Relaxed structures: R-3m CuCrO2(1-102) on F-43m InP(100)

2 cells of CuCrO2(1-102) on 2 of InP(100), with [1-10-1] along [001]; the film is strained by −0.9% and −1.3% in the plane and +1.2% along its normal. The learned potential PET-MAD placed the film on the substrate, for up to three pairs of terminations. DFT then relaxed up to 6 Å on each side of the interface, with the rest of the substrate held and the rest of the film rigid, and the same atoms of each slab alone.

The interface (16 Cr, 16 Cu, 16 In, 32 O and 16 P atoms), relaxed in r2SCAN+rVV10:
96
Lattice="4.162 4.162 0 -4.162 4.162 0 0 0 56" pbc="T T F"
In -0.001 0.005 7.177
P 0.001 2.387 7.385
P 0.001 5.946 7.383
In -2.08 6.242 8.938
In 2.078 6.242 8.939
P -2.088 4.161 10.426
P 2.088 4.16 10.426
In 0 0 11.889
In 0 4.162 11.889
P 0 2.081 13.361
P 0 6.243 13.361
In -2.081 2.081 14.832
In 2.081 2.081 14.832
P -2.081 4.162 16.304
P 2.081 4.162 16.304
In 0 0 17.775
In 0 4.162 17.775
P 0 2.081 19.247
P 0 6.243 19.247
In -2.081 2.081 20.718
In 2.081 2.081 20.718
P -2.081 4.162 22.19
P 2.081 4.162 22.19
In 0 0 23.661
In 0 4.162 23.661
P 0.018 2.096 25.14
P -0.028 6.219 25.128
In 2.064 6.251 26.576
In -2.077 6.198 26.669
P -2.45 4.092 28.16
P 2.377 4.192 28.156
In -0.049 4.073 28.474
O -1.614 6.269 30.484
O 0.353 4.196 30.606
Cr 2.284 3.961 30.896
Cu -2.853 5.022 30.966
Cr 0.142 6.065 31.112
Cu -0.823 2.955 31.221
O 2.084 5.857 31.516
O 0.022 7.983 31.498
O 1.96 3.635 32.855
O -0.142 5.717 32.96
Cu 0.725 2.397 33.407
Cu -1.386 4.474 33.449
Cr 1.76 5.513 33.433
Cr -0.332 7.621 33.43
O -0.516 1.174 33.98
O -2.61 3.239 33.983
O -0.704 7.235 35.344
O 1.383 5.147 35.351
Cu 0.145 3.92 35.89
Cr 3.265 4.961 35.89
Cu -1.936 6.001 35.89
Cr 1.185 7.042 35.89
O -1.07 2.665 36.422
O -3.151 4.746 36.422
O 2.887 4.621 37.819
O 0.806 6.702 37.819
Cr -1.451 2.326 38.352
Cu 1.672 3.366 38.352
Cr -3.532 4.407 38.352
Cu -0.409 5.447 38.352
O 0.457 2.111 38.884
O -1.624 4.192 38.884
O -1.83 1.986 40.281
O -3.911 4.067 40.281
Cr 0.076 1.772 40.814
Cr -2.005 3.853 40.814
Cu 1.118 4.893 40.814
Cu -0.963 6.974 40.814
O -0.097 3.637 41.346
O -2.178 5.719 41.346
O -0.303 1.432 42.743
O -2.384 3.513 42.743
Cr -0.478 3.299 43.276
Cu 2.645 4.338 43.276
Cr -2.559 5.38 43.276
Cu 0.564 6.419 43.276
O 1.43 3.083 43.808
O -0.651 5.164 43.808
O -0.815 2.942 45.199
O -2.896 5.023 45.199
Cu 2.106 5.865 45.709
Cu 0.025 7.946 45.709
Cr 1.053 2.726 45.76
Cr -1.028 4.807 45.76
O 0.868 4.62 46.234
O -1.213 6.701 46.234
O 0.749 2.424 47.741
O -1.332 4.505 47.741
Cu -0.526 1.146 48.171
Cu -2.607 3.227 48.171
Cr 0.66 4.409 48.151
Cr -1.421 6.49 48.151
O 2.403 4.07 48.775
O 0.322 6.151 48.775

The strained slab of R-3m CuCrO2(1-102) alone (16 Cr, 16 Cu and 32 O atoms), relaxed in r2SCAN+rVV10:
64
Lattice="4.162 4.162 0 -4.162 4.162 0 0 0 32" pbc="T T F"
O 0.396 4.165 6.897
O -1.685 6.246 6.896
Cu -0.821 2.948 7.476
Cr 2.192 3.881 7.455
Cu -2.902 5.029 7.476
Cr 0.111 5.962 7.455
O 2.08 5.848 7.896
O -0.001 7.929 7.896
O 1.942 3.629 9.339
O -0.139 5.71 9.339
Cu 0.701 2.388 9.841
Cu -1.38 4.468 9.841
Cr 1.762 5.53 9.837
Cr -0.319 7.611 9.837
O -0.525 1.161 10.398
O -2.606 3.242 10.398
O 1.386 5.154 11.761
O -0.695 7.235 11.761
Cu 0.152 3.921 12.313
Cr 3.272 4.962 12.314
Cu -1.929 6.002 12.313
Cr 1.191 7.043 12.314
O -1.063 2.666 12.846
O -3.144 4.747 12.846
O 2.893 4.622 14.243
O 0.812 6.703 14.243
Cr -1.444 2.327 14.776
Cu 1.679 3.367 14.775
Cr -3.525 4.408 14.776
Cu -0.402 5.448 14.775
O 0.464 2.112 15.308
O -1.617 4.193 15.308
O -1.823 1.987 16.705
O -3.904 4.068 16.705
Cr 0.083 1.773 17.238
Cr -1.998 3.854 17.238
Cu 1.125 4.894 17.238
Cu -0.956 6.975 17.238
O -0.09 3.639 17.77
O -2.171 5.72 17.77
O -0.296 1.433 19.167
O -2.377 3.514 19.167
Cr -0.471 3.3 19.7
Cu 2.652 4.34 19.7
Cr -2.552 5.381 19.7
Cu 0.571 6.421 19.7
O 1.437 3.084 20.232
O -0.644 5.165 20.232
O -0.808 2.943 21.622
O -2.889 5.025 21.622
Cu 2.113 5.866 22.133
Cu 0.032 7.947 22.133
Cr 1.06 2.727 22.184
Cr -1.021 4.808 22.184
O 0.875 4.622 22.657
O -1.206 6.703 22.657
O 0.756 2.425 24.165
O -1.325 4.506 24.165
Cu -0.519 1.148 24.594
Cu -2.6 3.229 24.594
Cr 0.667 4.41 24.575
Cr -1.414 6.491 24.575
O 2.41 4.071 25.199
O 0.329 6.152 25.199

The interface (16 Cr, 16 Cu, 16 In, 32 O and 16 P atoms), relaxed in r2SCAN+rVV10:
96
Lattice="4.162 4.162 0 -4.162 4.162 0 0 0 57.6" pbc="T T F"
P 0.004 6.188 7.107
In -1.606 6.25 8.93
In 1.603 6.253 8.94
P -2.086 4.17 10.341
P 2.081 4.167 10.338
In -0.003 0.025 11.836
In -0.002 4.137 11.832
P 0 2.081 13.301
P 0 6.243 13.301
In -2.081 2.081 14.772
In 2.081 2.081 14.772
P -2.081 4.162 16.244
P 2.081 4.162 16.244
In 0 0 17.715
In 0 4.162 17.715
P 0 2.081 19.187
P 0 6.243 19.187
In -2.081 2.081 20.658
In 2.081 2.081 20.658
P -2.081 4.162 22.13
P 2.081 4.162 22.13
In 0 0 23.601
In 0 4.162 23.601
P 0 2.081 25.073
P 0 6.243 25.073
In -2.077 2.102 26.517
In -2.084 6.231 26.583
P -2.332 4.124 28.047
P 2.042 4.216 28.013
In -0.167 3.849 29.22
In 3.912 4.401 29.749
P 0.766 2.274 30.798
O -0.357 7.768 31.855
O 1.684 5.688 32.072
Cu -1.644 6.503 32.529
Cr -0.597 1.345 32.606
Cr -2.758 3.289 32.716
Cu 0.444 4.45 32.668
O -0.852 3.212 33.242
O -2.874 5.226 33.253
O 3.134 5.051 34.542
O 1.033 7.136 34.574
Cr -1.224 2.775 35.12
Cu 1.894 3.827 35.094
Cr -3.308 4.868 35.121
Cu -0.203 5.89 35.085
O 0.66 2.594 35.661
O -1.423 4.662 35.672
O -1.606 2.403 37.034
O -3.688 4.487 37.037
Cr 0.286 2.21 37.576
Cr -1.795 4.291 37.576
Cu 1.326 5.333 37.576
Cu -0.755 7.414 37.576
O 0.071 4.118 38.108
O -2.01 6.199 38.108
O -0.054 1.831 39.506
O -2.135 3.912 39.506
Cr -0.268 3.737 40.038
Cu 2.853 4.779 40.038
Cr -2.349 5.818 40.038
Cu 0.772 6.86 40.038
O 1.598 3.564 40.57
O -0.483 5.645 40.57
O -0.608 3.358 41.968
O -2.689 5.439 41.968
Cu -1.864 2.144 42.5
Cr 1.259 3.183 42.5
Cu -3.945 4.225 42.5
Cr -0.822 5.264 42.5
O 1.043 5.091 43.032
O -1.038 7.171 43.032
O 0.919 2.804 44.43
O -1.162 4.885 44.43
Cu -0.337 1.59 44.962
Cu -2.418 3.671 44.962
Cr 0.705 4.71 44.962
Cr -1.377 6.791 44.962
O 2.57 4.536 45.494
O 0.489 6.617 45.494
O 0.348 4.373 46.885
O -1.733 6.454 46.885
Cu -0.891 3.131 47.396
Cr 2.213 4.16 47.446
Cu -2.972 5.213 47.396
Cr 0.132 6.241 47.446
O 2.026 6.055 47.92
O -0.055 8.136 47.92
O 1.911 3.856 49.428
O -0.17 5.937 49.428
Cr 1.815 5.848 49.837
Cr -0.266 7.929 49.837
Cu 0.633 2.581 49.857
Cu -1.448 4.662 49.857
O -0.605 1.348 50.461
O -2.686 3.429 50.461
